Relaxed structures from a DFT study of an O vacancy near the interface of amorphous Al2O3 on amorphous InGaZn4O7

They can include metastable forms and reference structures, such as a clean host or a free molecule. Learned potentials proposed many of the starting structures, and made any amorphous part.

A periodic cell (Al52Ga11In11O154Zn44, charge +1, net moment 1 μB), relaxed in HSE06:
272
Lattice="11 0 0 0 11 0 0 0 25.5228" pbc="T T T"
O 2.214 0.33 0.011
Al 3.655 1.356 0.049
Zn 3.622 4.414 0.027
Zn 0.594 1.352 0.183
O 5.574 3.921 0.155
O 8.589 7.756 0.16
Al 10.734 4.593 0.334
Zn 2.27 6.991 0.371
Zn 10.548 7.911 0.381
Zn 5.126 8.639 0.362
Ga 6.681 0.507 0.501
In 7.6 5.826 0.642
O 7.041 9.739 0.569
O 3.24 8.849 0.776
Zn 8.647 2.316 1.407
O 3.029 5.62 1.422
O 6.046 7.202 1.415
O 3.994 1.876 1.706
O 10.458 1.569 1.817
O 6.899 1.374 2.107
O 7.794 4.001 2.053
O 10.899 4.488 2.116
O 0.899 7.612 2.076
In 7.769 8.453 2.1
In 5.75 3.207 2.253
Zn 4.49 6.537 2.372
Zn 1.39 5.711 2.562
O 8.712 6.607 2.559
Zn 2.388 8.907 2.608
Zn 10.719 10.907 2.772
O 9.549 9.368 2.938
Ga 3.078 0.972 3.049
O 1.696 10.695 3.047
Zn 0.342 2.807 3.155
O 4.896 4.881 3.298
Zn 10.493 7.684 3.49
In 8.94 4.838 3.641
O 3.81 7.914 3.628
O 6.967 9.578 3.627
Zn 6.321 0.647 3.849
O 2.187 2.45 3.8
O 4.413 0.021 3.861
O 5.552 2.546 4.361
O 1.961 5.471 4.447
Zn 5.3 8.951 4.439
In 3.449 3.876 4.593
Ga 8.652 10.003 4.58
O 10.199 3.406 4.681
O 10.277 0.164 4.769
Zn 5.753 5.724 4.834
O 0.936 8.394 4.834
O 9.965 6.321 5.036
Zn 2.615 7.318 5.079
Zn 1.051 10.35 5.115
O 7.579 5.03 5.288
O 7.672 0.406 5.358
O 6.331 7.372 5.565
Zn 4.265 0.466 5.747
In 0.374 4.852 5.733
O 8.913 8.63 5.785
Zn 9.394 1.547 5.904
Ga 8.109 6.875 5.917
O 4.617 4.644 6.075
O 2.397 0.232 6.215
In 6.426 3.233 6.173
O 5.08 9.731 6.214
In 10.749 7.953 6.541
O 1.737 3.604 6.698
O 3.204 7.729 6.874
Zn 6.65 10.753 6.91
Zn 1.486 1.677 7.015
O 5.385 1.436 7.064
O 8.147 2.442 7.137
Zn 5.281 8.099 7.216
O 0.508 6.186 7.45
Zn 2.73 9.596 7.446
O 0.722 9.438 7.517
O 10.662 1.472 7.58
O 8.658 6.891 7.753
Zn 4.607 5.084 7.974
O 6.184 4.009 8.199
Zn 2.263 6.839 8.284
Zn 9.637 2.854 8.503
Ga 1.874 3.86 8.544
O 5.531 6.737 8.537
O 6.805 9.627 8.472
Zn 4.168 1.184 8.572
Zn 10.973 10.822 8.584
Zn 6.869 2.27 8.736
Zn 7.229 5.644 8.751
O 2.507 2.148 8.876
Zn 10.187 5.746 8.948
O 3.803 10.291 8.936
O 3.032 5.151 9.113
In 8.336 8.458 9.223
O 8.712 4.48 9.26
O 0.31 4.023 9.466
O 9.501 10.12 9.739
O 2.164 7.8 9.915
O 5.602 1.349 9.96
Zn 5.658 10.198 10.027
O 8.487 2.015 10.066
O 1.176 -0.001 10.174
O 10.232 7.081 10.385
Zn 5.477 7.248 10.406
O 7.46 7.07 10.481
In 2.821 9.615 10.7
Ga 8.504 0.344 10.804
Ga 8.277 3.702 10.918
In 2.082 1.724 10.955
Ga 0.898 7.29 11.11
Zn 3.33 5.087 11.198
O 4.716 8.842 11.247
O 7.125 10.343 11.344
Ga 5.309 2.41 11.427
O 6.517 3.805 11.377
Zn 10.88 10.205 11.36
O 3.613 3.148 11.451
Zn 0.264 4.38 11.464
O 9.407 4.766 11.895
O 4.791 6.136 11.892
Zn 8.802 6.741 11.884
O 3.244 0.28 11.954
O 1.577 5.773 12.013
O 0.887 8.818 12.116
O 0.618 2.601 12.159
O 9.64 0.328 12.252
Zn 6.043 5.05 12.864
Zn 4.683 7.813 12.989
Zn 7.504 9.465 12.95
O 5.545 1.469 13.111
O 8.339 2.51 13.139
Ga 10.132 1.887 13.193
O 8.853 8.143 13.335
Al 3.974 0.543 13.506
O 7.611 5.819 13.728
Zn 10.771 8.537 13.742
Zn 8.914 4.472 13.814
O 2.945 7.554 13.824
Al 1.871 6.133 13.949
Ga 7.105 1.615 14.145
Zn 1.542 2.652 14.13
Zn 4.312 3.421 14.129
O 6.26 8.343 14.147
O 2.587 4.48 14.209
O 0.18 6.699 14.198
O 0.246 1.121 14.372
O 3.238 1.788 14.412
O 10.444 3.607 14.416
O 4.149 10.008 14.424
O 7.171 10.736 14.585
Al 7.718 7.289 14.805
O 1.152 9.55 14.891
Al 2.782 8.879 14.959
Al 5.739 9.743 15.289
Al 0.324 10.944 15.601
O 7.805 1.768 15.894
O 5.19 3.238 15.926
O 4.294 5.626 15.956
O 1.754 6.134 15.972
Al 0.052 6.774 15.991
O 9.18 7.645 15.962
O 9.655 10.336 16.022
Al 10.731 3.76 16.114
Al 2.704 4.638 16.077
Al 8.047 0.04 16.169
O 1.463 3.285 16.224
O 6.774 6.512 16.163
Al 5.907 4.928 16.347
O 5.396 0.17 16.575
O 10.192 5.372 16.639
O 3.241 8.382 16.589
O 6.619 9.04 16.695
O 0.915 0.577 17.046
Al 4.987 1.855 17.032
O 7.503 4.249 16.989
O 0.376 8.182 17.145
Al 9.765 8.895 17.061
O 9.863 2.869 17.284
Al 3.574 6.521 17.38
Al 1.68 2.02 17.478
Al 8.008 2.567 17.552
Al 8.702 5.383 17.615
Al 6.518 7.489 17.729
O 3.389 1.602 17.836
O 3.067 4.72 17.846
O 7.732 0.027 17.903
Al 1.971 8.637 17.863
Al 6.094 10.276 18.045
O 6.221 2.412 18.224
O 5.173 6.389 18.295
O 7.86 6.631 18.555
O 2.573 7.215 18.658
O 9.501 9.438 18.721
O 2.296 10.079 18.799
O 1.162 2.933 18.895
O 5.842 8.77 18.986
O 8.823 1.926 19.147
Al 10.254 3.064 19.125
Al 3.386 0.418 19.205
O 9.256 4.597 19.159
Al 8.973 0.16 19.308
O 5.136 0.168 19.36
Al 2.549 4.176 19.424
Al 5.796 3.122 19.756
Al 5.271 5.954 20.038
O 3.985 3.133 20.072
O 6.527 4.714 20.074
O 1.222 5.285 20.064
O 0.809 8.431 20.102
Al 10.079 8.526 20.094
Al 8.242 5.648 20.182
O 10.72 0.259 20.266
Al 2.114 6.954 20.343
Al 1.254 10.17 20.391
O 9.383 7.026 20.485
O 3.652 5.615 20.614
Al 5.04 8.675 20.571
O 7.781 10.794 20.606
O 2.495 0.467 20.754
Al 6.145 0.379 20.927
O 10.629 3.018 20.945
O 3.331 8.367 20.994
O 5.901 7.198 21.147
O 5.925 2.102 21.176
Al 0.661 4.353 21.422
Al 10.8 1.42 21.683
O 9.601 9.21 21.673
O 5.33 9.995 21.67
Al 4.241 2.671 21.843
O 2.286 3.744 22.044
O 8.432 5.571 22.043
O 1.889 6.634 22.133
Al 9.082 7.312 22.208
O 1.012 10.089 22.334
Al 8.449 10.483 22.255
O 9.282 1.132 22.532
Al 3.355 5.356 22.498
Al 2.4 0.335 22.556
O 3.997 1.165 22.76
O 4.766 4.107 22.808
Al 3.018 8.087 22.755
O 1.121 1.623 22.942
O 6.869 0.343 22.993
O 10.857 4.809 22.951
O 7.674 7.975 22.983
O 4.266 6.852 23.14
Al 6.024 7.243 23.06
Al 9.023 4.588 23.34
O 10.493 7.5 23.281
O 7.614 3.397 23.392
Al 10.672 9.324 23.354
Al 5.099 10.578 23.396
Al 7.941 1.676 23.545
O 3.297 9.866 23.493
Al 0.879 6.356 23.649
Al 1.704 3.276 23.777
O 9.01 9.953 23.91
Al 6.096 4.238 23.983
O 2.337 5.1 24.073
O 5.798 8.88 24.087
O 6.584 5.903 24.19
O 1.986 7.877 24.215
Al 7.735 8.899 24.552
O 3.07 2.747 24.768
Al 2.164 9.589 25.005
O 5.082 0.421 25.087
O 0.445 3.177 25.094
O 9.125 4.751 25.119
O 0.346 9.552 25.063
O 8.043 1.488 25.268
O 0.394 6.155 25.412

A periodic cell (Al52Ga11In11O154Zn44, charge +1, net moment 1 μB), relaxed in HSE06:
272
Lattice="11 0 0 0 11 0 0 0 25.5228" pbc="T T T"
O 2.212 0.338 0.01
Al 3.655 1.364 0.048
Zn 3.624 4.419 0.029
Zn 0.592 1.357 0.197
O 5.575 3.927 0.155
O 8.591 7.766 0.162
Al 10.734 4.599 0.333
Zn 2.269 7.002 0.375
Zn 10.55 7.918 0.384
Zn 5.126 8.645 0.366
Ga 6.678 0.512 0.501
In 7.602 5.831 0.645
O 7.039 9.744 0.573
O 3.239 8.859 0.776
Zn 8.646 2.314 1.41
O 3.032 5.628 1.419
O 6.048 7.207 1.415
O 3.996 1.881 1.704
O 10.455 1.568 1.826
O 6.902 1.375 2.107
O 7.796 4.003 2.051
O 10.904 4.493 2.113
O 0.901 7.617 2.069
In 7.77 8.459 2.108
In 5.751 3.21 2.261
Zn 4.495 6.537 2.375
Zn 1.396 5.713 2.562
O 8.711 6.607 2.553
Zn 2.389 8.913 2.615
Zn 10.719 10.912 2.799
Ga 3.079 0.974 3.046
O 9.549 9.367 2.959
O 1.695 10.699 3.049
Zn 0.347 2.813 3.156
O 4.894 4.883 3.304
Zn 10.498 7.683 3.488
In 8.941 4.839 3.642
O 3.815 7.917 3.625
O 6.972 9.574 3.644
O 4.42 0.021 3.846
O 2.192 2.455 3.793
Zn 6.331 0.647 3.852
O 5.564 2.545 4.364
O 1.963 5.474 4.446
Zn 5.299 8.95 4.449
In 3.447 3.876 4.608
Ga 8.653 9.994 4.608
O 10.207 3.414 4.679
O 10.278 0.159 4.792
Zn 5.759 5.723 4.843
O 0.946 8.39 4.824
O 9.966 6.327 5.035
Zn 2.627 7.315 5.08
Zn 1.05 10.343 5.143
O 7.583 5.024 5.288
O 7.674 0.405 5.372
O 6.341 7.371 5.577
Zn 4.269 0.483 5.726
In 0.378 4.851 5.734
O 8.915 8.627 5.827
Zn 9.396 1.539 5.937
Ga 8.115 6.858 5.932
O 4.625 4.644 6.08
O 2.41 0.243 6.208
In 6.432 3.224 6.189
O 5.054 9.731 6.219
In 10.77 7.948 6.536
O 1.764 3.603 6.679
O 3.219 7.719 6.873
Zn 6.629 10.768 6.914
O 5.381 1.44 7.043
Zn 1.489 1.676 7.015
O 8.162 2.458 7.16
Zn 5.314 8.104 7.234
O 0.51 6.18 7.448
Zn 2.781 9.602 7.423
O 0.753 9.449 7.484
O 10.672 1.477 7.594
O 8.656 6.846 7.765
Zn 4.62 5.102 7.972
O 6.185 4.012 8.206
Zn 2.269 6.834 8.277
O 6.79 9.606 8.449
Ga 1.904 3.86 8.524
Zn 4.196 1.201 8.567
Zn 9.648 2.858 8.552
O 5.538 6.736 8.558
Zn 10.986 10.811 8.572
Zn 6.928 2.327 8.799
Zn 7.235 5.605 8.835
O 2.523 2.147 8.872
Zn 10.148 5.723 8.941
O 3.833 10.301 8.937
O 3.044 5.152 9.122
In 8.343 8.459 9.176
O 0.323 4.018 9.417
O 8.704 4.443 9.384
O 9.511 10.107 9.722
O 2.186 7.797 9.908
O 5.62 1.369 9.956
Zn 5.673 10.203 10.022
O 8.523 1.996 10.094
O 1.199 10.978 10.159
O 10.245 7.1 10.341
Zn 5.475 7.245 10.422
O 7.456 7.102 10.463
In 2.845 9.612 10.686
Ga 8.54 0.328 10.827
In 2.096 1.71 10.943
Ga 8.322 3.617 11.112
Ga 0.908 7.278 11.082
Zn 3.371 5.087 11.214
O 4.723 8.838 11.265
Zn 10.906 10.171 11.337
O 7.128 10.356 11.335
Ga 5.316 2.427 11.422
O 6.523 3.823 11.386
Zn 0.302 4.36 11.383
O 3.615 3.148 11.459
Zn 8.8 6.793 11.816
O 9.489 4.825 11.899
O 4.839 6.117 11.935
O 3.245 0.271 11.956
O 1.584 5.766 12.003
O 0.631 2.599 12.134
O 0.886 8.777 12.124
O 9.694 0.282 12.259
O 8.346 2.434 12.941
Zn 6.156 5.053 12.906
Zn 7.491 9.478 12.941
Zn 4.661 7.794 13
O 5.538 1.488 13.107
Ga 10.135 1.906 13.168
O 8.858 8.177 13.306
Al 3.975 0.542 13.505
O 7.72 5.856 13.746
Zn 10.747 8.53 13.721
Zn 9.487 5.096 13.849
O 2.897 7.541 13.817
Al 1.838 6.103 13.927
Ga 7.146 1.645 14.067
Zn 1.545 2.647 14.123
Zn 4.32 3.415 14.124
O 6.248 8.352 14.149
O 2.592 4.472 14.201
O 0.05 6.579 14.151
O 0.241 1.126 14.361
O 3.238 1.781 14.419
O 10.434 3.573 14.397
O 4.13 10 14.427
O 7.158 10.752 14.56
Al 7.688 7.312 14.809
O 1.112 9.508 14.889
Al 2.762 8.865 14.957
Al 5.734 9.759 15.284
Al 0.31 10.938 15.577
O 7.805 1.797 15.834
O 1.684 6.129 15.894
O 9.182 7.653 15.942
O 5.13 3.266 15.952
O 4.271 5.662 15.963
Al 0.003 6.769 15.994
O 9.641 10.341 16.006
Al 8.041 0.068 16.13
Al 10.707 3.71 16.1
Al 2.686 4.659 16.066
O 1.451 3.289 16.225
O 6.758 6.519 16.165
Al 5.885 4.934 16.339
O 5.386 0.174 16.568
O 10.139 5.34 16.583
O 3.209 8.371 16.59
O 6.633 9.054 16.688
O 0.911 0.567 17.021
Al 4.961 1.858 17.024
O 7.462 4.24 17.012
Al 9.747 8.908 17.054
O 0.347 8.164 17.154
O 9.842 2.841 17.285
Al 3.591 6.536 17.406
Al 1.667 2.012 17.469
Al 7.981 2.549 17.541
Al 8.673 5.367 17.606
Al 6.519 7.501 17.732
O 3.372 1.6 17.837
O 3.031 4.754 17.837
O 7.733 0.08 17.87
Al 1.944 8.634 17.871
Al 6.101 10.296 18.038
O 6.2 2.396 18.216
O 5.174 6.404 18.312
O 7.864 6.638 18.542
O 2.563 7.219 18.663
O 9.477 9.454 18.711
O 2.282 10.083 18.792
O 1.148 2.934 18.884
O 5.852 8.785 18.979
Al 10.239 3.066 19.127
O 9.266 4.611 19.146
Al 3.379 0.414 19.201
O 8.796 1.949 19.165
Al 8.963 0.182 19.303
O 5.129 0.168 19.358
Al 2.531 4.177 19.409
Al 5.79 3.128 19.744
O 3.978 3.152 20.056
O 6.53 4.718 20.068
O 1.22 5.287 20.067
Al 5.273 5.958 20.052
O 0.797 8.441 20.088
Al 10.066 8.541 20.084
Al 8.247 5.655 20.176
O 10.711 0.271 20.254
Al 2.117 6.956 20.348
Al 1.244 10.179 20.387
O 9.373 7.042 20.478
O 3.652 5.631 20.62
Al 5.041 8.684 20.565
O 7.77 10.8 20.594
O 2.488 0.473 20.747
Al 6.136 0.39 20.929
O 10.627 3.024 20.942
O 3.329 8.376 20.99
O 5.904 7.21 21.147
O 5.91 2.113 21.166
Al 0.663 4.353 21.425
Al 10.796 1.426 21.68
O 9.594 9.221 21.666
O 5.325 10.001 21.669
Al 4.227 2.686 21.835
O 2.291 3.744 22.043
O 8.439 5.576 22.036
O 1.887 6.644 22.133
Al 9.079 7.32 22.203
Al 8.441 10.491 22.248
O 1.003 10.101 22.325
O 9.276 1.138 22.524
Al 3.356 5.365 22.501
Al 2.396 0.343 22.551
O 3.991 1.175 22.75
O 4.766 4.117 22.803
Al 3.018 8.096 22.754
O 1.117 1.631 22.936
O 6.863 0.356 22.981
O 10.859 4.812 22.951
O 7.675 7.98 22.986
O 4.266 6.863 23.139
Al 6.024 7.253 23.064
Al 9.021 4.595 23.339
O 10.493 7.509 23.273
O 7.613 3.404 23.389
Al 10.666 9.334 23.351
Al 5.095 10.586 23.393
Al 7.938 1.683 23.543
O 3.291 9.876 23.489
Al 0.878 6.364 23.649
Al 1.702 3.281 23.779
O 9.003 9.963 23.904
Al 6.095 4.245 23.983
O 2.336 5.106 24.071
O 5.797 8.89 24.087
O 6.585 5.91 24.188
O 1.986 7.884 24.215
Al 7.735 8.906 24.555
O 3.072 2.754 24.765
Al 2.162 9.597 25.005
O 5.081 0.43 25.081
O 0.444 3.18 25.097
O 9.125 4.759 25.116
O 0.344 9.56 25.057
O 8.04 1.492 25.265
O 0.392 6.162 25.408

A periodic cell (Al52Ga11In11O154Zn44), relaxed in HSE06:
272
Lattice="11 0 0 0 11 0 0 0 25.5228" pbc="T T T"
Al 3.634 1.371 0.034
Zn 3.595 4.423 0.027
Zn 0.573 1.364 0.206
O 5.549 3.923 0.155
O 8.57 7.767 0.152
Al 10.706 4.603 0.335
Zn 2.236 7.009 0.393
Zn 10.525 7.92 0.405
Zn 5.102 8.637 0.362
Ga 6.661 0.509 0.494
In 7.582 5.827 0.65
O 7.021 9.741 0.564
O 3.218 8.862 0.778
Zn 8.633 2.3 1.417
O 3.012 5.628 1.421
O 6.023 7.203 1.409
O 3.978 1.877 1.692
O 10.442 1.559 1.835
O 6.887 1.367 2.101
O 7.784 3.989 2.056
O 10.884 4.49 2.115
O 0.886 7.611 2.079
In 7.757 8.455 2.099
In 5.734 3.204 2.266
Zn 4.478 6.528 2.384
O 8.679 6.593 2.537
Zn 1.379 5.707 2.576
Zn 2.38 8.912 2.635
Zn 10.742 10.899 2.819
O 9.541 9.364 2.941
Ga 3.066 0.965 3.042
O 1.695 10.696 3.018
Zn 0.342 2.805 3.158
O 4.883 4.879 3.315
Zn 10.495 7.693 3.523
In 8.938 4.835 3.643
O 3.802 7.906 3.634
O 6.955 9.556 3.639
O 4.417 0.012 3.826
Zn 6.324 0.634 3.845
O 2.189 2.454 3.787
O 5.566 2.536 4.359
O 1.959 5.464 4.449
Zn 5.293 8.924 4.47
In 3.436 3.867 4.633
Ga 8.642 9.985 4.592
O 10.206 3.396 4.682
O 10.27 0.143 4.794
O 0.926 8.361 4.846
Zn 5.751 5.713 4.86
O 9.972 6.293 5.024
Zn 2.615 7.307 5.098
O 7.582 5.023 5.29
Zn 0.982 10.296 5.287
O 7.665 0.391 5.359
O 6.334 7.362 5.603
Zn 4.275 0.483 5.702
In 0.381 4.833 5.744
O 8.925 8.597 5.768
Zn 9.412 1.537 5.93
Ga 8.109 6.85 5.948
O 4.635 4.622 6.093
O 2.428 0.238 6.199
In 6.444 3.203 6.19
O 5.031 9.721 6.225
In 10.738 7.908 6.583
O 1.801 3.603 6.671
O 3.235 7.699 6.88
Zn 6.625 10.758 6.91
O 5.387 1.425 7.017
Zn 1.532 1.675 7.022
O 8.184 2.441 7.147
Zn 5.373 8.12 7.293
O 0.754 9.486 7.39
Zn 2.838 9.587 7.404
O 0.532 6.157 7.456
O 10.707 1.476 7.576
O 8.716 6.887 7.762
Zn 4.655 5.088 7.987
O 6.225 4.001 8.195
Zn 2.306 6.805 8.287
O 6.788 9.532 8.402
Ga 1.952 3.846 8.528
Zn 4.237 1.163 8.565
Zn 9.694 2.842 8.553
O 5.556 6.713 8.591
Zn 0.032 10.811 8.57
O 2.564 2.124 8.849
Zn 6.987 2.336 8.814
Zn 7.27 5.587 8.871
O 3.859 10.266 8.942
Zn 10.179 5.72 8.978
O 3.082 5.137 9.137
In 8.355 8.477 9.265
O 0.371 4.002 9.416
O 8.755 4.418 9.366
O 9.571 10.118 9.7
O 5.694 1.297 9.912
O 2.175 7.792 9.894
Zn 5.703 10.142 10.028
O 8.565 1.975 10.087
O 1.233 10.968 10.154
O 10.27 7.123 10.345
O 7.489 7.021 10.448
Zn 5.513 7.164 10.485
In 2.872 9.575 10.702
Ga 8.571 0.311 10.826
In 2.148 1.69 10.938
Ga 8.388 3.611 11.132
Ga 0.931 7.265 11.105
O 7.28 10.122 11.216
O 6.564 3.8 11.304
Zn 3.429 5.041 11.272
O 4.743 8.772 11.272
Ga 5.385 2.365 11.382
O 3.688 3.107 11.392
Zn 0.37 4.353 11.385
Zn 10.941 10.195 11.363
O 3.281 0.238 11.94
O 9.567 4.865 11.864
Zn 8.799 6.806 11.853
O 1.642 5.758 12.024
O 4.921 6.023 12.028
O 0.705 2.602 12.134
O 0.926 8.784 12.122
O 9.716 0.32 12.267
O 5.698 1.319 12.94
O 8.426 2.56 12.887
Zn 6.251 4.907 12.984
Zn 4.718 7.726 13.047
Zn 7.546 9.587 13.023
Ga 10.178 1.952 13.179
O 8.905 8.213 13.288
Al 4.126 0.52 13.438
O 7.806 5.88 13.706
Zn 10.778 8.525 13.724
Zn 9.584 5.136 13.821
O 2.922 7.536 13.829
Ga 6.96 2.42 14.041
Al 1.922 6.071 13.99
Zn 1.682 2.622 14.123
Zn 4.518 3.405 14.206
O 2.728 4.444 14.209
O 0.13 6.583 14.189
O 6.264 8.284 14.16
O 0.327 1.161 14.336
O 3.416 1.788 14.354
O 10.497 3.601 14.394
O 4.159 9.984 14.395
O 7.145 10.637 14.626
Al 7.714 7.309 14.8
Al 2.776 8.898 14.922
O 1.122 9.53 14.867
Al 5.745 9.733 15.277
Al 0.333 10.966 15.547
O 7.718 1.924 15.756
O 4.286 5.807 15.923
O 9.185 7.704 15.925
Al 8.052 0.206 15.993
O 1.744 6.061 15.951
Al 0.058 6.757 16.022
O 9.656 10.425 15.964
Al 10.751 3.737 16.1
Al 2.879 4.538 16.09
O 1.498 3.262 16.224
O 4.717 3.425 16.248
O 6.892 6.476 16.225
O 5.305 0.198 16.585
Al 5.778 5.05 16.564
O 10.104 5.361 16.564
O 3.148 8.408 16.577
O 6.44 8.985 16.731
O 0.908 0.552 17.022
Al 9.748 8.976 16.999
Al 4.866 1.852 17.089
O 7.358 4.235 17.075
O 0.339 8.187 17.145
O 9.826 2.845 17.237
Al 3.465 6.584 17.325
Al 1.627 2.007 17.498
Al 7.935 2.567 17.521
Al 8.572 5.435 17.53
O 7.713 0.076 17.759
Al 6.484 7.515 17.76
O 3.304 1.588 17.919
O 3.027 4.811 17.867
Al 1.918 8.683 17.867
Al 6.054 10.289 17.997
O 6.167 2.359 18.23
O 5.17 6.321 18.235
O 7.816 6.66 18.591
O 2.557 7.276 18.669
O 9.463 9.47 18.68
O 2.238 10.096 18.827
O 1.101 2.975 18.878
O 5.817 8.775 19.018
O 8.769 1.953 19.123
Al 10.196 3.099 19.087
O 9.222 4.631 19.079
Al 8.921 0.186 19.24
Al 3.349 0.398 19.243
O 5.1 0.152 19.364
Al 2.516 4.214 19.416
Al 5.765 3.119 19.745
Al 5.248 5.948 20.022
O 3.955 3.166 20.07
O 6.502 4.707 20.067
O 1.191 5.319 20.064
Al 8.236 5.655 20.149
O 0.764 8.451 20.105
Al 10.033 8.544 20.057
O 10.685 0.283 20.252
Al 2.084 6.984 20.345
Al 1.202 10.187 20.411
O 9.384 7.028 20.47
O 3.625 5.644 20.609
Al 5.009 8.678 20.586
O 7.748 10.815 20.56
O 2.457 0.473 20.781
Al 6.11 0.381 20.909
O 10.573 3.054 20.921
O 3.297 8.388 21.008
O 5.864 7.192 21.145
O 5.88 2.102 21.169
Al 0.624 4.372 21.41
O 9.555 9.218 21.644
Al 10.759 1.455 21.656
O 5.306 10.002 21.676
Al 4.206 2.683 21.838
O 2.252 3.763 22.034
O 8.417 5.575 22.018
O 1.864 6.652 22.136
Al 9.061 7.324 22.186
Al 8.424 10.505 22.221
O 0.968 10.105 22.347
O 9.248 1.151 22.51
Al 3.325 5.369 22.493
Al 2.357 0.352 22.577
O 3.958 1.181 22.768
O 4.735 4.116 22.806
Al 2.992 8.096 22.766
O 1.077 1.652 22.923
O 10.831 4.816 22.95
O 6.847 0.353 22.973
O 7.651 7.966 22.978
O 4.24 6.86 23.146
Al 6 7.24 23.058
Al 8.99 4.603 23.332
O 10.467 7.513 23.267
O 7.584 3.405 23.387
Al 10.637 9.333 23.36
Al 5.072 10.586 23.392
Al 7.915 1.683 23.538
O 3.268 9.873 23.494
Al 0.853 6.369 23.652
Al 1.665 3.294 23.771
O 8.977 9.966 23.885
Al 6.067 4.242 23.983
O 2.305 5.111 24.069
O 5.777 8.885 24.083
O 6.564 5.904 24.186
O 1.96 7.883 24.225
Al 7.712 8.904 24.541
O 3.035 2.763 24.762
Al 2.135 9.595 25.01
O 5.063 0.434 25.075
O 0.415 3.184 25.099
O 9.099 4.761 25.112
O 0.315 9.555 25.068
O 8.024 1.492 25.26
O 0.363 6.166 25.411
O 2.188 0.346 25.497
